Relaxed structures from a DFT study of a free-standing (111) film of 2 cation layers cut from polar orthorhombic (Pca21) Hf0.5Zr0.5O2; polar axis c, Hf and Zr in alternate planes, with 4 H2O taken up on each face per 45 Å² cell

They can include metastable forms, forms that only their symmetry keeps from distorting, and reference structures, such as a clean host or a free molecule. Many lattices were held, and may come from another functional. Learned potentials proposed many of the starting structures, and made any amorphous part.

A film (16 H, 4 Hf, 24 O and 4 Zr atoms), relaxed in r2SCAN+rVV10:
48
Lattice="7.1419 0 0 3.5415 6.3552 0 0 0 24.4" pbc="T T F"
H 3.441 5.018 6.982
H 4.679 2.253 7.524
H 2.352 3.243 7.575
H 7.924 3.197 7.608
O 3.537 4.306 7.62
H 5.924 4.96 7.743
O 5.581 1.989 7.77
O 1.566 2.637 7.768
H 6.008 2.898 7.856
H 0.692 0.516 8.028
H 8.555 5.878 8.017
O 6.614 4.39 8.1
O 1.068 0.14 8.833
O 8.774 5.877 8.954
O 3.668 2.553 9.433
Zr 3.516 4.722 9.725
Zr 1.867 1.768 9.983
O 6.971 2.494 10.019
Hf 5.278 1.417 10.065
Hf 7.168 4.591 10.116
O 3.38 0.245 10.566
O 9.011 3.822 10.58
O 5.198 4.445 10.758
O 6.499 0.02 11.085
O 4.655 1.991 11.945
O 1.67 1.528 11.993
O 7.291 4.626 12.3
Zr 3.443 0.402 12.72
Zr 5.371 3.703 12.946
O 3.289 4.429 12.941
Hf 7.115 0.252 13.034
Hf 8.753 3.321 13.144
O 6.871 2.298 13.422
O 5.346 5.781 13.422
O 5.174 0.104 13.889
O 2.816 1.846 14.204
H 8.612 5.679 14.514
H 3.523 2.284 14.727
O 4.881 3.44 14.976
O 8.434 4.142 14.953
O 0.365 0.28 15.322
H 1.319 0.449 15.34
H 4.337 4.169 15.303
H 7.908 3.714 15.643
H 7.097 1.056 15.797
H 5.92 2.869 15.945
O 6.674 2.488 16.514
H 6.352 2.472 17.418

A film (16 H, 4 Hf, 24 O and 4 Zr atoms), relaxed in r2SCAN+rVV10:
48
Lattice="7.1419 0 0 3.5415 6.3552 0 0 0 24.4" pbc="T T F"
H 3.775 5.025 7.025
H 6.303 2.052 7.401
H 4.825 2.585 7.495
H 2.352 3.317 7.504
O 5.401 1.804 7.641
O 3.796 4.257 7.606
O 8.658 2.838 7.749
H 7.929 3.501 7.678
H 5.773 4.333 7.744
O 6.625 4.681 8.048
H 8.54 5.916 7.995
H 5.298 6.117 8.266
O 1.049 0.149 8.814
O 8.802 5.823 8.917
O 3.65 2.553 9.404
Zr 3.521 4.719 9.72
Zr 1.837 1.777 9.918
O 6.938 2.499 9.886
Hf 5.254 1.395 10.018
Hf 7.165 4.591 10.07
O 3.389 0.248 10.514
O 8.998 3.819 10.592
O 5.207 4.423 10.725
O 6.518 0.039 11.033
O 1.658 1.521 11.927
O 4.669 1.986 11.898
O 7.277 4.637 12.26
Zr 3.44 0.409 12.671
Zr 5.373 3.709 12.909
O 3.301 4.44 12.882
Hf 7.119 0.264 12.995
Hf 8.758 3.332 13.057
O 6.88 2.308 13.375
O 5.347 5.791 13.39
O 5.173 0.109 13.833
O 2.813 1.863 14.135
H 8.612 5.673 14.451
H 3.514 2.302 14.666
O 4.874 3.444 14.936
O 8.451 4.154 14.876
O 0.355 0.289 15.282
H 1.311 0.444 15.304
H 4.325 4.169 15.263
H 7.924 3.726 15.565
H 7.096 1.071 15.755
H 5.924 2.882 15.905
O 6.684 2.506 16.468
H 6.373 2.497 17.375

A film (16 H, 4 Hf, 24 O and 4 Zr atoms), relaxed in r2SCAN+rVV10:
48
Lattice="7.1419 0 0 3.5415 6.3552 0 0 0 23.5" pbc="T T F"
H 3.459 5.031 7.003
H 4.702 2.219 7.559
H 7.926 3.233 7.647
H 2.362 3.278 7.602
O 3.549 4.314 7.637
O 5.606 1.968 7.808
O 1.572 2.679 7.814
H 5.917 4.95 7.776
H 6.02 2.882 7.895
H 0.639 0.525 8.061
O 6.616 4.392 8.135
H 8.558 5.841 8.062
O 1.055 0.146 8.844
O 8.787 5.847 8.996
O 3.681 2.562 9.443
Zr 3.525 4.721 9.75
Zr 1.888 1.758 9.981
O 6.989 2.496 10.047
Hf 5.293 1.414 10.113
Hf 7.181 4.587 10.156
O 3.393 0.251 10.566
O 9.037 3.803 10.687
O 5.204 4.469 10.771
O 6.491 0.012 11.132
O 1.682 1.489 11.983
O 4.629 2.022 11.959
O 7.283 4.661 12.314
Zr 3.434 0.416 12.739
Zr 5.367 3.719 12.997
Hf 7.137 0.266 13.096
Hf 8.765 3.32 13.054
O 3.306 4.445 13.062
O 6.906 2.319 13.325
O 5.362 5.784 13.499
O 5.167 0.13 13.896
O 2.782 1.889 14.193
H 8.564 5.679 14.477
H 3.506 2.317 14.708
O 8.34 4.145 14.917
O 5.017 3.192 14.977
H 5.581 2.454 15.246
O 7.4 0.588 15.346
H 7.543 3.871 15.381
H 1.176 0.87 15.469
H 3.674 6.072 15.882
H 4.063 4.124 16.084
H 2.553 4.432 16.078
O 3.393 4.713 16.497
